Relaxed structures from a DFT study of In on Ta's site at the coherent twin boundary on (112) in Ta (Im-3m)

They can include metastable forms and reference structures, such as a clean host or a free molecule. Learned potentials proposed many of the starting structures, and made any amorphous part.

A guest at one site (InTa155), relaxed in r2SCAN with the slip held:
156
Lattice="0 -9.348 0 8.5867 4.674 0 0 0 35.1495" pbc="T T T"
Ta 0.497 -7.011 0.646
Ta 0.499 -2.337 0.641
Ta 3.359 -2.337 0.646
Ta 6.22 2.337 0.65
Ta 3.357 -7.011 0.655
Ta 6.215 -2.337 0.651
Ta 2.409 -4.676 1.995
Ta 5.274 -4.68 2.006
Ta 8.138 -4.679 1.988
Ta 2.409 0.002 1.995
Ta 5.274 0.006 2.006
Ta 8.138 0.005 1.988
Ta 1.455 -2.337 3.334
Ta 4.316 -2.337 3.348
Ta 7.171 -2.337 3.318
Ta 4.325 2.337 3.347
Ta 7.179 2.337 3.346
Ta 1.453 -7.011 3.351
Ta 0.492 -4.666 4.685
Ta 3.355 -4.687 4.71
Ta 6.222 -4.681 4.706
Ta 0.492 -0.008 4.685
Ta 3.355 0.013 4.71
Ta 6.222 0.007 4.706
Ta 2.412 -2.337 6.009
Ta 8.09 -2.337 5.953
Ta 2.402 -7.011 6.063
Ta 5.265 -2.337 6.05
Ta 5.232 2.337 6.065
Ta 8.114 2.337 6.056
Ta 1.46 -4.61 7.318
Ta 1.46 -0.064 7.318
Ta 4.298 -4.672 7.383
Ta 7.162 -4.68 7.358
Ta 4.298 -0.002 7.383
Ta 7.162 0.006 7.358
In 0.561 -7.011 8.709
Ta 3.511 -7.011 8.813
Ta 0.578 -2.337 8.773
Ta 3.4 -2.337 8.753
Ta 6.231 -2.337 8.762
Ta 6.344 2.337 8.779
Ta 2.044 -4.672 10.121
Ta 4.884 -4.669 10.132
Ta 7.727 -4.665 10.127
Ta 2.044 -0.002 10.121
Ta 4.884 -0.005 10.132
Ta 7.727 -0.009 10.127
Ta 0.004 -2.337 11.526
Ta 2.869 -2.337 11.529
Ta 5.745 -2.337 11.524
Ta 5.737 2.337 11.527
Ta 0.015 -7.011 11.57
Ta 2.904 -7.011 11.562
Ta 0.962 -4.678 12.828
Ta 3.826 -4.667 12.836
Ta 6.698 -4.671 12.837
Ta 0.962 0.004 12.828
Ta 3.826 -0.007 12.836
Ta 6.698 -0.003 12.837
Ta 1.926 -7.011 14.191
Ta 1.924 -2.337 14.186
Ta 4.787 -2.337 14.193
Ta 7.652 -2.337 14.22
Ta 4.8 2.337 14.19
Ta 7.653 2.337 14.191
Ta 0.026 -4.673 15.539
Ta 2.886 -4.671 15.538
Ta 5.749 -4.674 15.536
Ta 0.026 -0.001 15.539
Ta 2.886 -0.003 15.538
Ta 5.749 0 15.536
Ta 0.98 -7.011 16.885
Ta 3.84 -7.011 16.88
Ta 0.973 -2.337 16.889
Ta 3.834 -2.337 16.887
Ta 6.698 -2.337 16.891
Ta 6.698 2.337 16.884
Ta 1.926 -4.673 18.237
Ta 4.787 -4.674 18.237
Ta 7.649 -4.675 18.24
Ta 1.926 -0.001 18.237
Ta 4.787 0 18.237
Ta 7.649 0.001 18.24
Ta 0.014 -7.011 19.586
Ta 2.874 -7.011 19.582
Ta 0.008 -2.337 19.588
Ta 2.874 -2.337 19.585
Ta 5.738 -2.337 19.584
Ta 5.734 2.337 19.586
Ta 0.964 -4.673 20.934
Ta 3.826 -4.675 20.933
Ta 6.689 -4.674 20.933
Ta 0.964 -0.001 20.934
Ta 3.826 0.001 20.933
Ta 6.689 0 20.933
Ta 1.923 -7.011 22.281
Ta 1.923 -2.337 22.282
Ta 4.787 -2.337 22.281
Ta 7.648 -2.337 22.282
Ta 4.784 2.337 22.283
Ta 7.646 2.337 22.285
Ta 0.027 -4.674 23.636
Ta 2.889 -4.675 23.635
Ta 5.75 -4.674 23.636
Ta 0.027 0 23.636
Ta 2.889 0.001 23.635
Ta 5.75 0 23.636
Ta 0.978 -7.011 24.941
Ta 3.84 -7.011 24.941
Ta 0.978 -2.337 24.94
Ta 3.841 -2.337 24.94
Ta 6.702 -2.337 24.942
Ta 6.702 2.337 24.942
Ta 1.834 -4.675 26.342
Ta 4.696 -4.674 26.344
Ta 7.559 -4.674 26.343
Ta 1.834 0.001 26.342
Ta 4.696 0 26.344
Ta 7.559 0 26.343
Ta 0.403 -7.011 27.689
Ta 3.265 -7.011 27.69
Ta 0.405 -2.337 27.689
Ta 3.267 -2.337 27.692
Ta 6.129 -2.337 27.691
Ta 6.128 2.337 27.691
Ta 2.411 -4.674 29.09
Ta 5.273 -4.673 29.093
Ta 8.135 -4.674 29.09
Ta 2.411 0 29.09
Ta 5.273 -0.001 29.093
Ta 8.135 0 29.09
Ta 1.462 -7.011 30.395
Ta 1.462 -2.337 30.397
Ta 4.325 -2.337 30.4
Ta 7.187 -2.337 30.398
Ta 4.325 2.337 30.397
Ta 7.186 2.337 30.395
Ta 0.497 -4.674 31.748
Ta 0.497 0 31.748
Ta 3.36 -4.674 31.753
Ta 6.222 -4.674 31.752
Ta 3.36 0 31.753
Ta 6.222 0 31.752
Ta 2.402 -7.011 33.1
Ta 2.402 -2.337 33.099
Ta 5.263 -2.337 33.104
Ta 8.127 -2.337 33.098
Ta 5.264 2.337 33.098
Ta 8.124 2.337 33.095
Ta 1.448 -4.675 34.444
Ta 7.171 -4.675 34.446
Ta 1.448 0.001 34.444
Ta 7.171 0.001 34.446
Ta 4.31 -4.676 34.451
Ta 4.31 0.002 34.451

A guest at one site (InTa155), relaxed in r2SCAN with the slip held:
156
Lattice="0 -9.348 0 8.5867 4.674 0 0 0 35.1495" pbc="T T T"
Ta 0.493 -7.004 0.636
Ta 3.352 -7.01 0.641
Ta 0.493 -2.344 0.636
Ta 3.352 -2.338 0.641
Ta 6.216 -2.332 0.655
Ta 6.216 2.332 0.655
Ta 2.405 -4.674 1.978
Ta 5.263 -4.674 1.995
Ta 8.12 -4.674 1.958
Ta 2.409 0 2.002
Ta 5.282 0 1.992
Ta 8.13 0 2.004
Ta 1.456 -6.999 3.333
Ta 1.456 -2.349 3.333
Ta 4.318 -2.329 3.354
Ta 7.188 -2.341 3.359
Ta 4.318 2.329 3.354
Ta 7.188 2.341 3.359
Ta 0.478 0 4.57
Ta 0.505 -4.674 4.707
Ta 3.392 -4.674 4.664
Ta 6.244 -4.674 4.705
Ta 3.37 0 4.689
Ta 6.202 0 4.701
Ta 2.441 -6.937 5.999
Ta 2.441 -2.411 5.999
Ta 8.135 -2.338 6.044
Ta 8.135 2.338 6.044
Ta 5.278 -2.35 6.062
Ta 5.278 2.35 6.062
In 1.477 0 7.301
Ta 1.445 -4.674 7.368
Ta 4.286 -4.674 7.368
Ta 7.138 -4.674 7.385
Ta 4.399 0 7.359
Ta 7.206 0 7.367
Ta 0.571 -6.974 8.793
Ta 3.445 -7.008 8.778
Ta 0.571 -2.374 8.793
Ta 3.445 -2.34 8.778
Ta 6.309 -2.343 8.774
Ta 6.309 2.343 8.774
Ta 2.006 -4.674 10.122
Ta 4.859 -4.674 10.14
Ta 4.87 0 10.103
Ta 7.742 0 10.127
Ta 7.667 -4.674 10.185
Ta 1.974 0 10.178
Ta 2.851 -7.025 11.522
Ta 2.851 -2.323 11.522
Ta 5.713 -2.342 11.53
Ta 8.583 -2.34 11.526
Ta 5.713 2.342 11.53
Ta 8.583 2.34 11.526
Ta 0.946 -4.674 12.841
Ta 3.804 -4.674 12.841
Ta 0.955 0 12.842
Ta 3.828 0 12.819
Ta 6.682 0 12.837
Ta 6.66 -4.674 12.862
Ta 1.928 -7.01 14.189
Ta 1.928 -2.338 14.189
Ta 4.785 -2.335 14.192
Ta 7.649 -2.332 14.191
Ta 4.785 2.335 14.192
Ta 7.649 2.332 14.191
Ta 0.019 -4.674 15.545
Ta 2.884 -4.674 15.545
Ta 5.747 -4.674 15.54
Ta 0.027 0 15.536
Ta 2.891 0 15.537
Ta 5.747 0 15.539
Ta 0.982 -7.011 16.888
Ta 3.842 -7.012 16.891
Ta 0.982 -2.337 16.888
Ta 3.842 -2.336 16.891
Ta 6.706 -2.338 16.891
Ta 6.706 2.338 16.891
Ta 1.933 -4.674 18.236
Ta 4.798 -4.674 18.236
Ta 7.659 -4.674 18.24
Ta 1.933 0 18.235
Ta 4.794 0 18.239
Ta 7.656 0 18.242
Ta 0.022 -7.011 19.586
Ta 2.884 -7.011 19.585
Ta 0.022 -2.337 19.586
Ta 2.884 -2.337 19.585
Ta 5.747 -2.336 19.586
Ta 5.747 2.336 19.586
Ta 0.977 -4.674 20.934
Ta 3.839 -4.674 20.934
Ta 6.701 -4.674 20.934
Ta 0.977 0 20.934
Ta 3.84 0 20.936
Ta 6.702 0 20.936
Ta 1.936 -7.011 22.282
Ta 1.936 -2.337 22.282
Ta 4.798 -2.337 22.283
Ta 7.66 -2.337 22.284
Ta 4.798 2.337 22.283
Ta 7.66 2.337 22.284
Ta 0.038 -4.674 23.636
Ta 2.9 -4.674 23.635
Ta 5.762 -4.674 23.635
Ta 0.038 0 23.636
Ta 2.9 0 23.634
Ta 5.762 0 23.637
Ta 0.988 -7.01 24.942
Ta 3.851 -7.011 24.942
Ta 0.988 -2.338 24.942
Ta 3.851 -2.337 24.942
Ta 6.712 -2.338 24.943
Ta 6.712 2.338 24.943
Ta 1.839 -4.674 26.343
Ta 4.702 -4.674 26.343
Ta 7.566 -4.674 26.343
Ta 1.839 0 26.339
Ta 4.701 0 26.344
Ta 7.562 0 26.342
Ta 0.399 -7.011 27.689
Ta 3.261 -7.012 27.688
Ta 0.399 -2.337 27.689
Ta 3.261 -2.336 27.688
Ta 6.123 -2.337 27.69
Ta 6.123 2.337 27.69
Ta 2.403 -4.674 29.091
Ta 5.266 -4.674 29.093
Ta 8.126 -4.674 29.094
Ta 2.403 0 29.088
Ta 5.265 0 29.092
Ta 8.129 0 29.09
Ta 1.451 -7.011 30.395
Ta 1.451 -2.337 30.395
Ta 4.314 -2.336 30.398
Ta 7.176 -2.337 30.399
Ta 4.314 2.336 30.398
Ta 7.176 2.337 30.399
Ta 0.485 -4.674 31.747
Ta 3.35 -4.674 31.747
Ta 0.488 0 31.746
Ta 3.349 0 31.75
Ta 6.209 0 31.749
Ta 6.212 -4.674 31.754
Ta 2.389 -7.01 33.092
Ta 2.389 -2.338 33.092
Ta 5.251 -2.335 33.099
Ta 8.114 -2.337 33.096
Ta 5.251 2.335 33.099
Ta 8.114 2.337 33.096
Ta 1.438 -4.674 34.439
Ta 4.299 -4.674 34.442
Ta 1.441 0 34.446
Ta 7.158 -4.674 34.455
Ta 4.3 0 34.456
Ta 7.158 0 34.451

A guest at one site (InTa155), relaxed in r2SCAN with the slip held:
156
Lattice="0 -9.348 0 8.5867 4.674 0 0 0 35.1495" pbc="T T T"
Ta 0.49 -7.011 0.618
Ta 3.356 -2.337 0.639
Ta 6.227 2.337 0.636
Ta 3.359 -7.011 0.654
Ta 0.495 -2.337 0.65
Ta 6.215 -2.337 0.654
Ta 2.404 -4.667 1.994
Ta 5.266 -4.684 2.007
Ta 8.138 -4.67 2.002
Ta 2.404 -0.007 1.994
Ta 5.266 0.011 2.007
Ta 8.138 -0.004 2.002
Ta 1.432 -7.011 3.26
Ta 4.332 -2.337 3.314
Ta 4.318 2.337 3.344
Ta 7.151 2.337 3.333
Ta 1.443 -2.337 3.356
Ta 7.188 -2.337 3.355
Ta 0.491 -4.675 4.687
Ta 6.233 -4.67 4.703
Ta 3.393 -4.61 4.662
Ta 3.393 -0.064 4.662
Ta 0.491 0.001 4.687
Ta 6.233 -0.004 4.703
Ta 8.148 2.337 6.045
In 2.406 -7.011 6.061
Ta 2.39 -2.337 6.051
Ta 5.219 -2.337 6.057
Ta 8.041 -2.337 6.061
Ta 5.337 2.337 6.055
Ta 4.284 -4.691 7.379
Ta 7.148 -4.674 7.367
Ta 1.402 -4.601 7.387
Ta 1.402 -0.073 7.387
Ta 4.284 0.017 7.379
Ta 7.148 0 7.367
Ta 0.577 -7.011 8.77
Ta 0.569 -2.337 8.812
Ta 3.45 -2.337 8.765
Ta 6.34 -2.337 8.781
Ta 6.303 2.337 8.772
Ta 3.483 -7.011 8.86
Ta 2.025 -4.679 10.123
Ta 4.89 -4.667 10.114
Ta 7.752 -4.677 10.123
Ta 2.025 0.005 10.123
Ta 4.89 -0.007 10.114
Ta 7.752 0.003 10.123
Ta 0.016 -7.011 11.515
Ta 0.013 -2.337 11.548
Ta 2.873 -2.337 11.523
Ta 5.739 -2.337 11.525
Ta 5.735 2.337 11.525
Ta 2.882 -7.011 11.551
Ta 0.968 -4.675 12.837
Ta 3.833 -4.671 12.835
Ta 6.691 -4.671 12.836
Ta 0.968 0.001 12.837
Ta 3.833 -0.003 12.835
Ta 6.691 -0.003 12.836
Ta 1.933 -7.011 14.189
Ta 1.932 -2.337 14.19
Ta 4.794 -2.337 14.188
Ta 7.658 -2.337 14.186
Ta 4.794 2.337 14.189
Ta 7.653 2.337 14.188
Ta 0.023 -4.675 15.539
Ta 2.886 -4.672 15.539
Ta 5.749 -4.672 15.538
Ta 0.023 0.001 15.539
Ta 2.886 -0.002 15.539
Ta 5.749 -0.002 15.538
Ta 0.977 -7.011 16.885
Ta 3.838 -7.011 16.888
Ta 0.977 -2.337 16.887
Ta 3.839 -2.337 16.885
Ta 6.703 -2.337 16.887
Ta 6.7 2.337 16.885
Ta 1.924 -4.674 18.234
Ta 4.787 -4.674 18.234
Ta 7.649 -4.674 18.234
Ta 1.924 0 18.234
Ta 4.787 0 18.234
Ta 7.649 0 18.234
Ta 0.009 -7.011 19.582
Ta 2.871 -7.011 19.584
Ta 0.01 -2.337 19.583
Ta 2.872 -2.337 19.585
Ta 5.734 -2.337 19.584
Ta 5.734 2.337 19.584
Ta 0.964 -4.674 20.932
Ta 3.826 -4.674 20.933
Ta 6.688 -4.674 20.932
Ta 0.964 0 20.932
Ta 3.826 0 20.933
Ta 6.688 0 20.932
Ta 1.922 -7.011 22.28
Ta 1.922 -2.337 22.28
Ta 4.785 -2.337 22.28
Ta 7.647 -2.337 22.28
Ta 4.784 2.337 22.281
Ta 7.646 2.337 22.279
Ta 0.025 -4.674 23.633
Ta 2.887 -4.674 23.633
Ta 5.75 -4.674 23.634
Ta 0.025 0 23.633
Ta 2.887 0 23.633
Ta 5.75 0 23.634
Ta 0.975 -7.011 24.939
Ta 3.838 -7.011 24.94
Ta 0.977 -2.337 24.939
Ta 3.839 -2.337 24.94
Ta 6.699 -2.337 24.94
Ta 6.701 2.337 24.94
Ta 1.833 -4.674 26.34
Ta 4.695 -4.675 26.342
Ta 7.558 -4.674 26.341
Ta 1.833 0 26.34
Ta 4.695 0.001 26.342
Ta 7.558 0 26.341
Ta 0.404 -7.011 27.689
Ta 3.267 -7.011 27.688
Ta 0.405 -2.337 27.687
Ta 3.267 -2.337 27.688
Ta 6.129 -2.337 27.689
Ta 6.129 2.337 27.688
Ta 2.413 -4.674 29.089
Ta 5.275 -4.675 29.091
Ta 8.137 -4.674 29.091
Ta 2.413 0 29.089
Ta 5.275 0.001 29.091
Ta 8.137 0 29.091
Ta 1.464 -7.011 30.394
Ta 1.462 -2.337 30.393
Ta 4.327 -2.337 30.395
Ta 7.189 -2.337 30.398
Ta 4.326 2.337 30.397
Ta 7.187 2.337 30.395
Ta 0.499 -4.674 31.745
Ta 3.361 -4.674 31.746
Ta 6.222 -4.675 31.748
Ta 0.499 0 31.745
Ta 3.361 0 31.746
Ta 6.222 0.001 31.748
Ta 2.404 -7.011 33.101
Ta 2.404 -2.337 33.095
Ta 5.263 -2.337 33.094
Ta 8.121 -2.337 33.101
Ta 5.263 2.337 33.102
Ta 8.124 2.337 33.099
Ta 1.447 -4.67 34.443
Ta 4.307 -4.674 34.444
Ta 1.447 -0.004 34.443
Ta 4.307 0 34.444
Ta 7.171 -4.677 34.453
Ta 7.171 0.003 34.453

A guest at one site (InTa155), relaxed in r2SCAN with the slip held:
156
Lattice="0 -9.348 0 8.5867 4.674 0 0 0 35.1495" pbc="T T T"
Ta 0.494 -7.014 0.647
Ta 3.392 -6.944 0.611
Ta 3.392 -2.404 0.611
Ta 0.494 -2.334 0.647
Ta 6.232 -2.343 0.659
Ta 6.232 2.343 0.659
Ta 2.408 -4.674 2.005
Ta 5.234 -4.674 2.009
Ta 8.043 -4.674 2.005
In 2.407 0 2
Ta 5.36 0 1.997
Ta 8.171 0 2.002
Ta 1.417 -6.945 3.396
Ta 1.417 -2.403 3.396
Ta 4.315 -2.333 3.362
Ta 7.167 -2.334 3.352
Ta 4.315 2.333 3.362
Ta 7.167 2.334 3.352
Ta 0.475 -4.674 4.741
Ta 3.363 -4.674 4.7
Ta 6.24 -4.674 4.719
Ta 0.49 0 4.709
Ta 6.21 0 4.704
Ta 3.381 0 4.791
Ta 2.397 -7.007 6.063
Ta 2.397 -2.341 6.063
Ta 5.251 -2.338 6.054
Ta 8.12 -2.346 6.056
Ta 5.251 2.338 6.054
Ta 8.12 2.346 6.056
Ta 1.44 -4.674 7.383
Ta 4.303 -4.674 7.366
Ta 7.153 -4.674 7.378
Ta 1.445 0 7.359
Ta 4.309 0 7.397
Ta 7.17 0 7.367
Ta 0.584 -7.013 8.775
Ta 3.443 -7.011 8.776
Ta 0.584 -2.335 8.775
Ta 3.443 -2.337 8.776
Ta 6.308 -2.341 8.767
Ta 6.308 2.341 8.767
Ta 2.016 -4.674 10.128
Ta 4.879 -4.674 10.117
Ta 7.741 -4.674 10.12
Ta 2.015 0 10.115
Ta 4.883 0 10.127
Ta 7.742 0 10.118
Ta 0.011 -7.011 11.524
Ta 2.874 -7.013 11.526
Ta 0.011 -2.337 11.524
Ta 2.874 -2.335 11.526
Ta 5.736 -2.341 11.525
Ta 5.736 2.341 11.525
Ta 0.962 -4.674 12.831
Ta 3.825 -4.674 12.831
Ta 6.687 -4.674 12.832
Ta 0.964 0 12.829
Ta 3.827 0 12.833
Ta 6.686 0 12.827
Ta 1.928 -7.011 14.184
Ta 1.928 -2.337 14.184
Ta 4.79 -2.337 14.184
Ta 7.652 -2.337 14.183
Ta 4.79 2.337 14.184
Ta 7.652 2.337 14.183
Ta 0.023 -4.674 15.532
Ta 2.886 -4.674 15.534
Ta 5.748 -4.674 15.533
Ta 0.024 0 15.532
Ta 2.886 0 15.533
Ta 5.749 0 15.532
Ta 0.978 -7.012 16.881
Ta 3.84 -7.011 16.882
Ta 0.978 -2.336 16.881
Ta 3.84 -2.337 16.882
Ta 6.702 -2.337 16.881
Ta 6.702 2.337 16.881
Ta 1.926 -4.674 18.231
Ta 4.788 -4.674 18.23
Ta 7.651 -4.674 18.23
Ta 1.926 0 18.231
Ta 4.789 0 18.231
Ta 7.651 0 18.23
Ta 0.013 -7.011 19.58
Ta 2.875 -7.012 19.58
Ta 0.013 -2.337 19.58
Ta 2.875 -2.336 19.58
Ta 5.738 -2.337 19.58
Ta 5.738 2.337 19.58
Ta 0.968 -4.674 20.928
Ta 3.83 -4.674 20.928
Ta 6.692 -4.674 20.928
Ta 0.968 0 20.929
Ta 3.83 0 20.929
Ta 6.692 0 20.927
Ta 1.926 -7.011 22.277
Ta 1.926 -2.337 22.277
Ta 4.788 -2.337 22.277
Ta 7.65 -2.337 22.277
Ta 4.788 2.337 22.277
Ta 7.65 2.337 22.277
Ta 0.029 -4.674 23.63
Ta 2.891 -4.674 23.631
Ta 5.753 -4.674 23.63
Ta 0.028 0 23.632
Ta 2.891 0 23.63
Ta 5.754 0 23.63
Ta 0.979 -7.012 24.937
Ta 3.842 -7.012 24.936
Ta 0.979 -2.336 24.937
Ta 3.842 -2.336 24.936
Ta 6.704 -2.338 24.937
Ta 6.704 2.338 24.937
Ta 1.832 -4.674 26.338
Ta 4.694 -4.674 26.338
Ta 7.56 -4.674 26.343
Ta 1.837 0 26.338
Ta 4.697 0 26.339
Ta 7.557 0 26.337
Ta 0.405 -7.011 27.685
Ta 3.266 -7.012 27.684
Ta 0.405 -2.337 27.685
Ta 3.266 -2.336 27.684
Ta 6.128 -2.336 27.685
Ta 6.128 2.336 27.685
Ta 2.413 -4.674 29.086
Ta 5.275 -4.674 29.083
Ta 8.134 -4.674 29.094
Ta 2.413 0 29.09
Ta 5.274 0 29.093
Ta 8.137 0 29.09
Ta 1.463 -7.007 30.393
Ta 1.463 -2.341 30.393
Ta 4.324 -2.337 30.393
Ta 7.188 -2.335 30.4
Ta 4.324 2.337 30.393
Ta 7.188 2.335 30.4
Ta 3.357 -4.674 31.742
Ta 0.49 0 31.723
Ta 6.23 0 31.74
Ta 0.496 -4.674 31.753
Ta 6.217 -4.674 31.75
Ta 3.361 0 31.757
Ta 2.397 -7.005 33.099
Ta 2.397 -2.343 33.099
Ta 5.261 -2.328 33.108
Ta 8.131 -2.339 33.108
Ta 5.261 2.328 33.108
Ta 8.131 2.339 33.108
Ta 4.326 -4.674 34.417
Ta 1.422 0 34.365
Ta 4.316 0 34.448
Ta 7.143 0 34.441
Ta 1.439 -4.674 34.462
Ta 7.18 -4.674 34.453

A guest at one site (InTa155), relaxed in r2SCAN with the slip held:
156
Lattice="0 -9.348 0 8.5867 4.674 0 0 0 35.1495" pbc="T T T"
In 0.495 -7.011 0.655
Ta 3.445 -7.011 0.654
Ta 0.495 -2.337 0.655
Ta 3.322 -2.337 0.657
Ta 6.133 -2.337 0.655
Ta 6.256 2.337 0.652
Ta 2.409 -4.674 2.008
Ta 5.258 -4.679 2
Ta 8.097 -4.741 2.049
Ta 2.409 0 2.008
Ta 5.258 0.005 2
Ta 8.097 0.067 2.049
Ta 1.463 -2.337 3.349
Ta 1.475 -7.011 3.44
Ta 4.341 -2.337 3.369
Ta 7.174 -2.337 3.356
Ta 4.308 2.337 3.357
Ta 7.161 2.337 3.394
Ta 0.502 -4.669 4.711
Ta 3.356 -4.674 4.699
Ta 6.223 -4.665 4.7
Ta 0.502 -0.005 4.711
Ta 3.356 0 4.699
Ta 6.223 -0.009 4.7
Ta 2.403 -7.011 6.088
Ta 2.395 -2.337 6.059
Ta 5.247 -2.337 6.07
Ta 8.117 -2.337 6.055
Ta 5.261 2.337 6.061
Ta 8.121 2.337 6.073
Ta 1.445 -4.671 7.375
Ta 4.308 -4.67 7.365
Ta 7.172 -4.673 7.372
Ta 1.445 -0.003 7.375
Ta 4.308 -0.004 7.365
Ta 7.172 -0.001 7.372
Ta 0.585 -7.011 8.77
Ta 3.452 -7.011 8.77
Ta 0.585 -2.337 8.775
Ta 3.45 -2.337 8.769
Ta 6.311 -2.337 8.766
Ta 6.313 2.337 8.777
Ta 2.017 -4.673 10.125
Ta 4.88 -4.673 10.119
Ta 7.742 -4.673 10.122
Ta 2.017 -0.001 10.125
Ta 4.88 -0.001 10.119
Ta 7.742 -0.001 10.122
Ta 0.013 -7.011 11.522
Ta 2.874 -7.011 11.523
Ta 0.01 -2.337 11.523
Ta 2.873 -2.337 11.523
Ta 5.736 -2.337 11.522
Ta 5.735 2.337 11.521
Ta 0.961 -4.675 12.83
Ta 3.823 -4.673 12.828
Ta 6.685 -4.674 12.829
Ta 0.961 0.001 12.83
Ta 3.823 -0.001 12.828
Ta 6.685 0 12.829
Ta 1.927 -7.011 14.183
Ta 1.927 -2.337 14.183
Ta 4.788 -2.337 14.183
Ta 7.651 -2.337 14.182
Ta 4.789 2.337 14.182
Ta 7.651 2.337 14.183
Ta 0.023 -4.674 15.531
Ta 2.885 -4.674 15.532
Ta 5.747 -4.673 15.531
Ta 0.023 0 15.531
Ta 2.885 0 15.532
Ta 5.747 0 15.531
Ta 0.977 -7.011 16.88
Ta 3.839 -7.011 16.88
Ta 0.977 -2.337 16.88
Ta 3.84 -2.337 16.88
Ta 6.702 -2.337 16.88
Ta 6.701 2.337 16.879
Ta 1.926 -4.674 18.23
Ta 4.789 -4.674 18.229
Ta 7.651 -4.674 18.229
Ta 1.926 0 18.23
Ta 4.789 0 18.229
Ta 7.651 0 18.229
Ta 0.013 -7.011 19.579
Ta 2.876 -7.011 19.579
Ta 0.014 -2.337 19.579
Ta 2.876 -2.337 19.58
Ta 5.738 -2.337 19.579
Ta 5.738 2.337 19.578
Ta 0.968 -4.674 20.927
Ta 3.831 -4.674 20.928
Ta 6.693 -4.674 20.927
Ta 0.968 0 20.927
Ta 3.831 0 20.928
Ta 6.693 0 20.927
Ta 1.927 -7.011 22.277
Ta 1.927 -2.337 22.276
Ta 4.789 -2.337 22.277
Ta 7.651 -2.337 22.276
Ta 4.789 2.337 22.276
Ta 7.651 2.337 22.276
Ta 0.03 -4.675 23.629
Ta 2.892 -4.674 23.63
Ta 5.755 -4.675 23.631
Ta 0.03 0.001 23.629
Ta 2.892 0 23.63
Ta 5.755 0.001 23.631
Ta 0.978 -7.011 24.937
Ta 3.841 -7.011 24.937
Ta 0.98 -2.337 24.936
Ta 3.843 -2.337 24.938
Ta 6.704 -2.337 24.936
Ta 6.704 2.337 24.936
Ta 1.836 -4.675 26.337
Ta 4.697 -4.675 26.339
Ta 7.56 -4.675 26.334
Ta 1.836 0.001 26.337
Ta 4.697 0.001 26.339
Ta 7.56 0.001 26.334
Ta 0.405 -7.011 27.689
Ta 3.266 -7.011 27.693
Ta 0.406 -2.337 27.684
Ta 3.264 -2.337 27.681
Ta 6.125 -2.337 27.689
Ta 6.128 2.337 27.69
Ta 2.406 -4.675 29.087
Ta 5.27 -4.678 29.094
Ta 8.133 -4.677 29.083
Ta 2.406 0.001 29.087
Ta 5.27 0.004 29.094
Ta 8.133 0.003 29.083
Ta 1.46 -7.011 30.403
Ta 1.456 -2.337 30.386
Ta 4.316 -2.337 30.398
Ta 7.174 -2.337 30.371
Ta 4.33 2.337 30.389
Ta 7.182 2.337 30.4
Ta 0.489 -4.669 31.748
Ta 0.489 -0.005 31.748
Ta 3.354 -4.683 31.759
Ta 6.222 -4.674 31.759
Ta 3.354 0.009 31.759
Ta 6.222 0 31.759
Ta 8.102 -2.337 33.019
Ta 2.404 -7.011 33.103
Ta 2.416 -2.337 33.065
Ta 5.269 -2.337 33.102
Ta 5.237 2.337 33.09
Ta 8.115 2.337 33.11
Ta 1.481 -4.607 34.41
Ta 1.481 -0.067 34.41
Ta 4.319 -4.669 34.459
Ta 7.168 -4.674 34.451
Ta 4.319 -0.005 34.459
Ta 7.168 0 34.451
